Relaxed structures: P4/nbm BaAl2Te4(100) on I4/mmm Ca4P2O(001)

2 cells of BaAl2Te4(100) on 6 of Ca4P2O(001), with [010] along [010]; the film is strained by +5.0% and +0.1% in the plane and −1.8% along its normal. The learned potential PET-MAD placed the film on the substrate, for up to three pairs of terminations. DFT then relaxed up to 6 Å on each side of the interface, with the rest of the substrate held and the rest of the film rigid, and the same atoms of each slab alone.

The interface (20 Al, 10 Ba, 72 Ca, 18 O, 36 P and 40 Te atoms), relaxed in r2SCAN+rVV10:
196
Lattice="8.9659 0 0 0 13.4488 0 0 0 56" pbc="T T F"
Ca 0.003 0.005 6.711
Ca 4.485 0.005 6.711
Ca 0.003 4.488 6.711
Ca 4.485 4.488 6.711
Ca 0.003 8.971 6.711
Ca 4.485 8.971 6.711
P 2.236 2.239 7.16
P 6.719 2.239 7.16
P 2.236 6.722 7.16
P 6.719 6.722 7.16
P 2.236 11.205 7.16
P 6.719 11.205 7.16
Ca 2.239 -0.001 9.221
Ca 6.722 -0.001 9.221
Ca 4.48 2.241 9.224
Ca 8.963 2.241 9.224
O -0.001 4.481 9.18
Ca 2.239 4.482 9.221
O 4.482 4.481 9.18
Ca 6.722 4.482 9.221
Ca 4.48 6.724 9.224
Ca 8.963 6.724 9.224
O -0.001 8.964 9.18
Ca 2.239 8.965 9.221
O 4.482 8.964 9.18
Ca 6.722 8.965 9.221
Ca 4.48 11.207 9.224
Ca 8.963 11.207 9.224
O -0.001 13.447 9.18
O 4.482 13.447 9.18
P 2.241 2.241 11.281
P 6.724 2.241 11.281
P 2.241 6.724 11.281
P 6.724 6.724 11.281
P 2.241 11.207 11.281
P 6.724 11.207 11.281
Ca 0 0 11.84
Ca 4.483 0 11.84
Ca 0 4.483 11.84
Ca 4.483 4.483 11.84
Ca 0 8.966 11.84
Ca 4.483 8.966 11.84
Ca 2.241 2.241 14.143
Ca 6.724 2.241 14.143
Ca 2.241 6.724 14.143
Ca 6.724 6.724 14.143
Ca 2.241 11.207 14.143
Ca 6.724 11.207 14.143
P 0 0 14.703
P 4.483 0 14.703
P 0 4.483 14.703
P 4.483 4.483 14.703
P 0 8.966 14.703
P 4.483 8.966 14.703
Ca 2.241 0 16.744
Ca 6.724 0 16.744
Ca 0 2.241 16.744
O 2.241 2.241 16.744
Ca 4.483 2.241 16.744
O 6.724 2.241 16.744
Ca 2.241 4.483 16.744
Ca 6.724 4.483 16.744
Ca 0 6.724 16.744
O 2.241 6.724 16.744
Ca 4.483 6.724 16.744
O 6.724 6.724 16.744
Ca 2.241 8.966 16.744
Ca 6.724 8.966 16.744
Ca 0 11.207 16.744
O 2.241 11.207 16.744
Ca 4.483 11.207 16.744
O 6.724 11.207 16.744
P 0 0 18.785
P 4.483 0 18.785
P 0 4.483 18.785
P 4.483 4.483 18.785
P 0 8.966 18.785
P 4.483 8.966 18.785
Ca 2.241 2.241 19.344
Ca 6.724 2.241 19.344
Ca 2.241 6.724 19.344
Ca 6.724 6.724 19.344
Ca 2.241 11.207 19.344
Ca 6.724 11.207 19.344
Ca 0 0 21.648
Ca 4.483 0 21.648
Ca 0 4.483 21.648
Ca 4.483 4.483 21.648
Ca 0 8.966 21.648
Ca 4.483 8.966 21.648
P 2.241 2.241 22.207
P 6.724 2.241 22.207
P 2.241 6.724 22.207
P 6.724 6.724 22.207
P 2.241 11.207 22.207
P 6.724 11.207 22.207
Ca 2.246 4.485 24.224
Ca 4.478 6.722 24.234
Ca 8.963 6.724 24.25
Ca 2.231 8.966 24.215
Ca 2.244 0 24.254
Ca 6.724 0.001 24.334
Ca 0.008 2.244 24.267
Ca 4.483 2.242 24.263
O 0.002 4.48 24.321
O 4.487 4.484 24.266
Ca 6.725 4.487 24.297
O 4.481 8.966 24.314
Ca 6.721 8.962 24.287
O 8.953 8.969 24.26
Ca 0.006 11.212 24.283
Ca 4.466 11.208 24.281
O 4.491 13.446 24.332
O 8.961 0.007 24.367
P 2.273 2.254 26.247
P 2.232 6.735 26.224
P 2.222 11.186 26.24
P 6.713 6.719 26.332
P 6.715 2.276 26.399
P 6.71 11.183 26.457
Ca 4.427 4.513 26.746
Ca 0.049 8.947 26.739
Ca 4.403 8.92 26.73
Ca 0.09 0.058 26.817
Ca 0.085 4.481 26.759
Ca 4.421 13.447 26.804
Te 0.452 2.018 29.786
Te 3.594 5.347 29.764
Te 0.552 8.787 29.819
Te 3.616 12.299 29.787
Ba 6.598 10.595 30.936
Al 2.1 10.529 31.008
Al 2.047 3.689 31.065
Ba 6.515 3.677 31.054
Al 2.11 7.087 31.085
Al 2.048 0.434 31.172
Te 0.571 5.41 32.425
Te 3.627 8.84 32.363
Te 3.56 2.088 32.531
Te 0.572 12.136 32.465
Te 5.098 5.441 33.841
Te 7.998 8.813 33.824
Te 5.108 12.166 33.832
Te 8.02 2.08 33.852
Al 6.554 0.402 35.252
Ba 2.071 3.761 35.257
Al 6.557 3.764 35.259
Al 6.554 7.127 35.252
Ba 2.071 10.486 35.257
Al 6.557 10.488 35.259
Te 5.082 2.078 36.662
Te 8.029 5.453 36.664
Te 5.082 8.802 36.662
Te 8.029 12.177 36.664
Te 0.596 2.077 38.039
Te 3.548 5.449 38.04
Te 0.596 8.801 38.039
Te 3.548 12.173 38.04
Al 2.069 0.4 39.449
Al 2.072 3.762 39.442
Ba 6.552 3.763 39.448
Al 2.069 7.124 39.449
Al 2.072 10.486 39.442
Ba 6.552 10.488 39.448
Te 3.538 2.08 40.856
Te 0.602 5.442 40.856
Te 3.538 8.805 40.856
Te 0.602 12.167 40.856
Te 8.024 2.082 42.232
Te 5.087 5.444 42.232
Te 8.024 8.807 42.232
Te 5.087 12.168 42.232
Al 6.554 0.402 43.638
Ba 2.071 3.761 43.643
Al 6.557 3.764 43.645
Al 6.554 7.127 43.638
Ba 2.071 10.486 43.643
Al 6.557 10.488 43.645
Te 5.077 2.074 45.035
Te 8.037 5.455 45.033
Te 5.077 8.799 45.035
Te 8.037 12.18 45.033
Te 0.596 2.093 46.493
Te 3.556 5.432 46.493
Te 0.596 8.818 46.493
Te 3.556 12.157 46.493
Ba 6.557 3.759 47.68
Ba 6.557 10.484 47.68
Al 2.071 0.4 47.904
Al 2.073 3.763 47.947
Al 2.071 7.124 47.904
Al 2.073 10.488 47.947
Te 3.608 2.085 49.244
Te 0.538 5.44 49.248
Te 3.608 8.809 49.244
Te 0.538 12.164 49.248

The strained slab of P4/nbm BaAl2Te4(100) alone (20 Al, 10 Ba and 40 Te atoms), relaxed in r2SCAN+rVV10:
70
Lattice="8.9659 0 0 0 13.4488 0 0 0 33.6" pbc="T T F"
Te 0.546 2.09 6.995
Te 3.572 5.453 6.994
Te 0.545 8.815 6.992
Te 3.572 12.175 6.992
Al 2.061 0.409 8.348
Al 2.06 3.771 8.313
Al 2.06 7.135 8.348
Al 2.06 10.494 8.312
Ba 6.544 3.777 8.527
Ba 6.545 10.501 8.527
Te 3.537 2.103 9.767
Te 0.585 5.441 9.768
Te 3.538 8.827 9.767
Te 0.585 12.165 9.768
Te 8.021 2.083 11.212
Te 5.063 5.459 11.214
Te 8.021 8.808 11.212
Te 5.063 12.183 11.213
Al 6.541 0.411 12.602
Ba 2.058 3.77 12.607
Al 6.545 3.772 12.609
Al 6.541 7.135 12.602
Ba 2.058 10.494 12.607
Al 6.545 10.496 12.609
Te 5.069 2.086 14.012
Te 8.016 5.461 14.014
Te 5.069 8.811 14.012
Te 8.016 12.186 14.014
Te 0.583 2.085 15.389
Te 3.535 5.457 15.39
Te 0.583 8.81 15.389
Te 3.535 12.181 15.39
Al 2.057 0.408 16.799
Al 2.059 3.77 16.792
Ba 6.54 3.772 16.798
Al 2.057 7.133 16.799
Al 2.059 10.494 16.792
Ba 6.54 10.496 16.798
Te 3.525 2.089 18.206
Te 0.59 5.451 18.206
Te 3.525 8.813 18.206
Te 0.59 12.175 18.206
Te 8.011 2.091 19.581
Te 5.075 5.452 19.582
Te 8.011 8.815 19.581
Te 5.075 12.177 19.582
Al 6.541 0.411 20.988
Ba 2.058 3.77 20.993
Al 6.545 3.772 20.995
Al 6.541 7.135 20.988
Ba 2.058 10.494 20.993
Al 6.545 10.496 20.995
Te 5.065 2.083 22.384
Te 8.025 5.464 22.383
Te 5.065 8.807 22.384
Te 8.025 12.188 22.383
Te 0.583 2.102 23.843
Te 3.543 5.441 23.843
Te 0.583 8.826 23.843
Te 3.543 12.165 23.843
Ba 6.545 3.768 25.03
Ba 6.545 10.492 25.03
Al 2.058 0.408 25.254
Al 2.06 3.772 25.297
Al 2.058 7.133 25.254
Al 2.06 10.496 25.297
Te 3.595 2.093 26.594
Te 0.525 5.448 26.598
Te 3.595 8.818 26.594
Te 0.525 12.172 26.598
